Relaxed structures: P6/mmm YCu5(0001) on Fm-3m Li2O(111)

3 cells of YCu5(0001) on 7 of Li2O(111), with [01-10] along [2-31]; the film is strained by −1.3% and −1.3% in the plane and +1.2% along its normal. The learned potential PET-MAD placed the film on the substrate, for up to three pairs of terminations. DFT then relaxed up to 6 Å on each side of the interface, with the rest of the substrate held and the rest of the film rigid, and the same atoms of each slab alone.

The interface (45 Cu, 98 Li, 49 O and 9 Y atoms), relaxed in r2SCAN+rVV10:
201
Lattice="-1.6139 8.3859 0 -6.4555 -5.5906 0 0 0 43.2" pbc="T T F"
Li -6.454 -3.729 6.744
Li -4.84 -0.934 6.744
Li -1.612 -0.934 6.744
Li -6.454 1.861 6.744
Li -3.226 1.861 6.744
Li -4.84 4.656 6.744
Li -1.612 4.656 6.744
O -4.839 -2.797 7.371
O -6.453 -0.001 7.371
O -3.225 -0.001 7.371
O -8.067 2.794 7.371
O -4.839 2.794 7.371
O -1.611 2.794 7.371
O -3.225 5.589 7.371
Li -6.451 -1.863 8.029
Li -3.223 -1.863 8.029
Li -4.837 0.932 8.029
Li -1.61 0.932 8.029
Li -6.451 3.727 8.029
Li -3.223 3.727 8.029
Li -1.61 6.522 8.029
Li -4.841 -2.798 9.341
Li -6.455 -0.002 9.341
Li -3.227 -0.002 9.341
Li -4.841 2.793 9.341
Li -1.613 2.793 9.341
Li -3.227 5.588 9.341
Li -1.613 8.383 9.341
O -6.451 -1.864 9.998
O -3.223 -1.864 9.998
O -4.837 0.931 9.998
O -1.609 0.931 9.998
O -6.451 3.726 9.998
O -3.223 3.726 9.998
O -1.609 6.522 9.998
Li -6.454 -3.729 10.645
Li -4.84 -0.934 10.645
Li -1.613 -0.934 10.645
Li -6.454 1.862 10.645
Li -3.227 1.862 10.645
Li -4.84 4.657 10.645
Li -1.613 4.657 10.645
Li -6.455 -1.863 11.95
Li -3.228 -1.863 11.95
Li -4.842 0.932 11.95
Li -1.614 0.932 11.95
Li -6.455 3.727 11.95
Li -3.228 3.727 11.95
Li -1.614 6.522 11.95
O -6.455 -3.727 12.609
O -4.842 -0.932 12.609
O -1.614 -0.932 12.609
O -6.455 1.863 12.609
O -3.228 1.863 12.609
O -4.842 4.659 12.609
O -1.614 4.659 12.609
Li -4.842 -2.795 13.268
Li -6.455 0 13.268
Li -3.228 0 13.268
Li 0 0 13.268
Li -4.842 2.795 13.268
Li -1.614 2.795 13.268
Li -3.228 5.591 13.268
Li -6.455 -3.727 14.586
Li -4.842 -0.932 14.586
Li -1.614 -0.932 14.586
Li -6.455 1.863 14.586
Li -3.228 1.863 14.586
Li -4.842 4.659 14.586
Li -1.614 4.659 14.586
O -4.842 -2.795 15.245
O -6.455 0 15.245
O -3.228 0 15.245
O 0 0 15.245
O -4.842 2.795 15.245
O -1.614 2.795 15.245
O -3.228 5.591 15.245
Li -6.455 -1.863 15.903
Li -3.228 -1.863 15.903
Li -4.842 0.932 15.903
Li -1.614 0.932 15.903
Li -6.455 3.727 15.903
Li -3.228 3.727 15.903
Li -1.614 6.522 15.903
Li -4.842 -2.795 17.221
Li -6.455 0 17.221
Li -3.228 0 17.221
Li 0 0 17.221
Li -4.842 2.795 17.221
Li -1.614 2.795 17.221
Li -3.228 5.591 17.221
O -6.455 -1.863 17.88
O -3.228 -1.863 17.88
O -4.842 0.932 17.88
O -1.614 0.932 17.88
O -6.455 3.727 17.88
O -3.228 3.727 17.88
O -1.614 6.522 17.88
Li -6.455 -3.727 18.539
Li -4.842 -0.932 18.539
Li -1.614 -0.932 18.539
Li -6.455 1.863 18.539
Li -3.228 1.863 18.539
Li -4.842 4.659 18.539
Li -1.614 4.659 18.539
Li -3.247 -1.884 19.824
Li -1.589 0.968 19.839
Li -1.576 6.55 19.838
Li -6.464 -1.865 19.867
Li -4.863 0.92 19.856
Li -6.493 3.718 19.89
Li -3.206 3.72 19.861
O -6.461 -3.71 20.512
O -4.811 -0.924 20.536
O -1.643 -0.943 20.478
O -3.208 1.821 20.53
O -6.46 1.867 20.467
O -4.803 4.678 20.525
O -1.638 4.686 20.534
Li -3.184 -0.041 21.028
Li -3.197 5.659 21.037
Li -4.793 2.769 21.124
Li -4.84 -2.751 21.189
Li -6.454 -0.037 21.201
Li -1.615 2.839 21.224
Li -0.165 -0.026 21.256
Li -6.484 1.922 22.331
Li -4.903 4.585 22.448
Li -6.428 -3.708 22.48
Li -3.189 1.815 22.571
Li -4.814 -0.917 22.692
Li -1.602 4.706 22.722
O -4.838 2.803 23.012
O -4.795 -2.831 23.129
O -6.436 0.063 23.086
O -1.599 2.812 23.132
O -6.451 -5.545 23.168
Li -1.67 -0.916 23.351
Li -5.105 1.142 23.819
Li -6.397 3.656 23.831
O -3.358 0.111 23.895
Li -6.441 -1.894 23.981
Li -7.688 1.161 24.022
Li -3.282 3.468 23.985
O -3.001 5.553 24.004
Li -1.349 1.226 24.146
Li -3.453 -2.278 24.307
Y -3.702 0.39 26.051
Y -2.483 5.256 26.123
Cu -6.084 -1.296 26.62
Cu -1.086 -0.371 26.622
Cu -6.521 1.43 26.575
Cu -1.779 2.477 26.569
Cu -4.437 3.177 26.567
Cu -3.476 -2.286 26.748
Y -5.525 -4.12 26.942
Cu -2.269 -1.331 28.581
Cu -6.322 0.069 28.6
Cu -1.482 1.013 28.603
Cu -5.502 2.372 28.624
Cu -3.099 2.854 28.597
Cu -0.705 3.352 28.614
Cu -4.705 4.688 28.633
Cu -1.463 7.496 28.627
Cu -4.736 -1.782 28.685
Y -3.905 0.519 30.547
Cu -3.339 -2.265 30.628
Cu -6.083 -1.323 30.644
Cu -1.221 -0.395 30.62
Cu -6.584 1.456 30.636
Cu -1.756 2.394 30.631
Cu -4.429 3.313 30.642
Y -2.289 5.197 30.554
Y -5.513 -4.126 30.655
Cu -4.708 -1.798 32.642
Cu -2.289 -1.333 32.642
Cu -6.322 0.063 32.643
Cu -1.481 0.995 32.643
Cu -5.516 2.394 32.642
Cu -3.094 2.86 32.642
Cu -0.675 3.326 32.642
Cu -4.709 4.722 32.643
Cu -1.481 7.519 32.642
Cu -3.365 -2.262 34.643
Cu -6.05 -1.332 34.645
Cu -1.209 -0.4 34.645
Cu -6.593 1.465 34.643
Cu -1.751 2.397 34.643
Cu -4.436 3.327 34.645
Y -5.515 -4.126 34.724
Y -3.901 0.532 34.724
Y -2.287 5.191 34.724
Cu -4.711 -1.799 36.615
Cu -2.291 -1.331 36.612
Cu -6.324 0.066 36.612
Cu -1.482 0.998 36.612
Cu -5.518 2.396 36.612
Cu -3.097 2.86 36.615
Cu -0.677 3.327 36.612
Cu -4.71 4.725 36.612
Cu -1.483 7.518 36.615

The strained slab of P6/mmm YCu5(0001) alone (45 Cu and 9 Y atoms), relaxed in r2SCAN+rVV10:
54
Lattice="-1.6139 8.3859 0 -6.4555 -5.5906 0 0 0 23.04" pbc="T T F"
Cu -3.344 -2.219 6.509
Cu -6.017 -1.293 6.51
Cu -1.175 -0.362 6.509
Cu -6.571 1.507 6.51
Cu -1.73 2.44 6.51
Cu -4.403 3.365 6.509
Y -5.487 -4.086 6.673
Y -3.872 0.573 6.674
Y -2.26 5.232 6.672
Cu -7.101 -2.223 8.53
Cu -4.68 -1.757 8.532
Cu -2.26 -1.291 8.53
Cu -6.295 0.107 8.53
Cu -1.453 1.039 8.53
Cu -7.908 1.97 8.532
Cu -5.488 2.436 8.53
Cu -3.067 2.902 8.532
Cu -4.681 4.766 8.53
Cu -3.332 -2.225 10.549
Cu -6.029 -1.291 10.548
Cu -1.187 -0.359 10.548
Cu -6.56 1.502 10.548
Cu -1.718 2.434 10.549
Cu -4.414 3.368 10.548
Y -5.487 -4.087 10.556
Y -3.874 0.571 10.554
Y -2.26 5.231 10.555
Cu -7.101 -2.224 12.564
Cu -4.679 -1.757 12.564
Cu -2.259 -1.292 12.564
Cu -6.293 0.105 12.564
Cu -1.452 1.037 12.564
Cu -7.907 1.97 12.564
Cu -5.487 2.435 12.564
Cu -3.065 2.902 12.564
Cu -4.679 4.764 12.564
Y -5.486 -4.085 14.646
Cu -3.336 -2.221 14.565
Cu -6.021 -1.29 14.567
Cu -1.18 -0.359 14.567
Y -3.872 0.574 14.646
Cu -6.563 1.506 14.565
Cu -1.722 2.438 14.565
Cu -4.407 3.368 14.567
Y -2.258 5.233 14.646
Cu -4.682 -1.758 16.537
Cu -2.261 -1.29 16.534
Cu -6.295 0.108 16.534
Cu -1.453 1.04 16.534
Cu -5.489 2.437 16.534
Cu -3.068 2.901 16.537
Cu -0.648 3.369 16.534
Cu -4.681 4.767 16.534
Cu -1.454 7.56 16.537

The interface (45 Cu, 98 Li, 49 O and 9 Y atoms), relaxed in r2SCAN+rVV10:
201
Lattice="-1.6139 8.3859 0 -6.4555 -5.5906 0 0 0 43.2" pbc="T T F"
Li -6.454 -3.729 7.044
Li -4.84 -0.934 7.044
Li -1.612 -0.934 7.044
Li -6.454 1.861 7.044
Li -3.226 1.861 7.044
Li -4.84 4.656 7.044
Li -1.612 4.656 7.044
O -4.839 -2.797 7.671
O -6.453 -0.001 7.671
O -3.225 -0.001 7.671
O -8.067 2.794 7.671
O -4.839 2.794 7.671
O -1.611 2.794 7.671
O -3.225 5.589 7.671
Li -6.451 -1.863 8.33
Li -3.223 -1.863 8.33
Li -4.837 0.932 8.33
Li -1.61 0.932 8.33
Li -6.451 3.727 8.33
Li -3.223 3.727 8.33
Li -1.61 6.522 8.33
Li -4.841 -2.798 9.642
Li -6.455 -0.002 9.642
Li -3.227 -0.002 9.642
Li -4.841 2.793 9.642
Li -1.613 2.793 9.642
Li -3.227 5.588 9.642
Li -1.613 8.383 9.642
O -6.451 -1.864 10.299
O -3.223 -1.864 10.299
O -4.837 0.931 10.299
O -1.609 0.931 10.299
O -6.451 3.726 10.299
O -3.223 3.726 10.299
O -1.609 6.522 10.299
Li -6.454 -3.729 10.946
Li -4.84 -0.934 10.946
Li -1.613 -0.934 10.946
Li -6.454 1.862 10.946
Li -3.227 1.862 10.946
Li -4.84 4.657 10.946
Li -1.613 4.657 10.946
Li -6.455 -1.863 12.251
Li -3.228 -1.863 12.251
Li -4.842 0.932 12.251
Li -1.614 0.932 12.251
Li -6.455 3.727 12.251
Li -3.228 3.727 12.251
Li -1.614 6.522 12.251
O -6.455 -3.727 12.91
O -4.842 -0.932 12.91
O -1.614 -0.932 12.91
O -6.455 1.863 12.91
O -3.228 1.863 12.91
O -4.842 4.659 12.91
O -1.614 4.659 12.91
Li -4.842 -2.795 13.569
Li -6.455 0 13.569
Li -3.228 0 13.569
Li 0 0 13.569
Li -4.842 2.795 13.569
Li -1.614 2.795 13.569
Li -3.228 5.591 13.569
Li -6.455 -3.727 14.886
Li -4.842 -0.932 14.886
Li -1.614 -0.932 14.886
Li -6.455 1.863 14.886
Li -3.228 1.863 14.886
Li -4.842 4.659 14.886
Li -1.614 4.659 14.886
O -4.842 -2.795 15.545
O -6.455 0 15.545
O -3.228 0 15.545
O 0 0 15.545
O -4.842 2.795 15.545
O -1.614 2.795 15.545
O -3.228 5.591 15.545
Li -6.455 -1.863 16.204
Li -3.228 -1.863 16.204
Li -4.842 0.932 16.204
Li -1.614 0.932 16.204
Li -6.455 3.727 16.204
Li -3.228 3.727 16.204
Li -1.614 6.522 16.204
Li -4.842 -2.795 17.522
Li -6.455 0 17.522
Li -3.228 0 17.522
Li 0 0 17.522
Li -4.842 2.795 17.522
Li -1.614 2.795 17.522
Li -3.228 5.591 17.522
O -6.455 -1.863 18.181
O -3.228 -1.863 18.181
O -4.842 0.932 18.181
O -1.614 0.932 18.181
O -6.455 3.727 18.181
O -3.228 3.727 18.181
O -1.614 6.522 18.181
Li -6.455 -3.727 18.84
Li -4.842 -0.932 18.84
Li -1.614 -0.932 18.84
Li -6.455 1.863 18.84
Li -3.228 1.863 18.84
Li -4.842 4.659 18.84
Li -1.614 4.659 18.84
Li -6.461 -1.866 20.148
Li -4.842 0.932 20.149
Li -6.459 3.729 20.148
Li -3.245 -1.869 20.15
Li -1.614 0.932 20.15
Li -3.214 3.717 20.151
Li -1.614 6.541 20.151
O -6.453 -3.724 20.846
O -4.852 -0.951 20.809
O -1.605 -0.921 20.802
O -6.465 1.877 20.798
O -3.215 1.863 20.8
O -1.616 4.646 20.797
O -4.862 4.669 20.808
Li -6.461 0.006 21.436
Li -3.238 -0.009 21.444
Li -4.834 2.796 21.438
Li -3.234 5.594 21.423
Li -6.456 -5.544 21.486
Li -4.883 -2.813 21.478
Li -1.58 2.772 21.486
Li -1.639 4.674 22.746
Li -4.87 -0.935 22.794
Li -1.617 -0.945 22.759
Li -3.216 1.849 22.772
Li -6.455 1.879 22.764
Li -4.826 4.665 22.77
Li -6.463 -3.722 23.029
O -6.469 0.028 23.351
O -3.254 -0.018 23.364
O -4.82 2.788 23.353
O -3.234 5.593 23.351
O -1.623 2.79 23.54
O -6.447 -5.584 23.552
O -4.866 -2.788 23.639
Li -4.851 0.941 24
Li -3.26 3.719 24.044
Li -1.595 6.499 24.049
Li -3.206 -1.828 24.064
Li -6.555 -1.673 24.186
Li -1.738 0.803 24.185
Li -6.287 3.663 24.176
Cu -5.223 -2.841 25.965
Cu -6.29 -5.166 26.062
Cu -1.325 2.468 26.083
Cu -4.485 -0.434 26.267
Cu -6.195 1.378 26.288
Cu -3.777 1.951 26.269
Cu -2.895 -2.312 26.433
Cu -2.921 4.264 26.406
Cu -2.155 6.532 26.425
Cu -6.411 -3.688 28.054
Cu -4.354 -1.859 28.221
Y -6.959 -0.901 28.174
Y -2.136 0.042 28.173
Cu -4.813 0.962 28.24
Cu -7.506 1.955 28.245
Cu -2.638 2.797 28.241
Y -5.365 3.752 28.154
Cu -3.197 5.614 28.37
Cu -6.164 -5.067 30.219
Cu -5.383 -2.769 30.217
Cu -4.571 -0.442 30.24
Cu -6.162 1.449 30.241
Cu -3.734 1.882 30.245
Cu -1.308 2.348 30.212
Cu -2.964 -2.302 30.265
Cu -2.928 4.207 30.278
Cu -2.126 6.578 30.277
Y -6.975 -0.899 32.248
Y -2.134 0.032 32.248
Y -5.361 3.759 32.248
Cu -6.436 -3.695 32.269
Cu -4.285 -1.831 32.268
Cu -4.822 0.964 32.269
Cu -7.513 1.896 32.268
Cu -2.672 2.827 32.268
Cu -3.208 5.623 32.269
Cu -6.167 -5.093 34.291
Cu -5.361 -2.762 34.292
Cu -2.941 -2.296 34.29
Cu -4.553 -0.434 34.291
Cu -6.168 1.431 34.29
Cu -3.747 1.896 34.292
Cu -1.327 2.363 34.29
Cu -2.94 4.225 34.291
Cu -2.133 6.555 34.292
Y -6.98 -0.898 36.145
Y -2.138 0.034 36.145
Y -5.366 3.761 36.145
Cu -6.441 -3.694 36.324
Cu -4.286 -1.83 36.324
Cu -4.827 0.965 36.324
Cu -7.514 1.897 36.324
Cu -2.672 2.829 36.324
Cu -3.213 5.624 36.324

The strained slab of P6/mmm YCu5(0001) alone (45 Cu and 9 Y atoms), relaxed in r2SCAN+rVV10:
54
Lattice="-1.6139 8.3859 0 -6.4555 -5.5906 0 0 0 23.04" pbc="T T F"
Cu -6.183 -5.091 6.481
Cu -5.376 -2.762 6.481
Cu -2.955 -2.295 6.497
Cu -4.569 -0.432 6.481
Cu -6.183 1.432 6.497
Cu -3.762 1.897 6.481
Cu -1.341 2.364 6.497
Cu -2.956 4.227 6.481
Cu -2.148 6.556 6.481
Y -6.99 -0.898 8.333
Y -2.148 0.034 8.333
Y -5.376 3.761 8.333
Cu -6.443 -3.696 8.465
Cu -4.309 -1.827 8.466
Cu -4.829 0.963 8.465
Cu -7.536 1.901 8.466
Cu -2.695 2.832 8.466
Cu -3.215 5.621 8.465
Cu -6.182 -5.09 10.465
Cu -5.375 -2.762 10.465
Cu -2.954 -2.295 10.46
Cu -4.568 -0.432 10.465
Cu -6.182 1.432 10.46
Cu -3.761 1.897 10.465
Cu -1.341 2.363 10.46
Cu -2.954 4.227 10.465
Cu -2.147 6.556 10.465
Cu -6.45 -3.693 12.48
Cu -4.299 -1.83 12.479
Y -6.989 -0.898 12.459
Y -2.148 0.034 12.459
Cu -4.836 0.966 12.48
Cu -7.527 1.897 12.479
Cu -2.685 2.829 12.479
Y -5.375 3.761 12.459
Cu -3.222 5.624 12.48
Cu -6.181 -5.091 14.502
Cu -5.375 -2.761 14.503
Cu -2.954 -2.294 14.501
Cu -4.567 -0.432 14.502
Cu -6.182 1.433 14.501
Cu -3.761 1.898 14.503
Cu -1.341 2.365 14.501
Cu -2.954 4.227 14.502
Cu -2.147 6.557 14.503
Y -6.994 -0.897 16.356
Y -2.152 0.035 16.356
Y -5.38 3.762 16.356
Cu -6.455 -3.692 16.536
Cu -4.3 -1.828 16.535
Cu -4.841 0.967 16.536
Cu -7.528 1.899 16.535
Cu -2.686 2.831 16.535
Cu -3.227 5.626 16.536
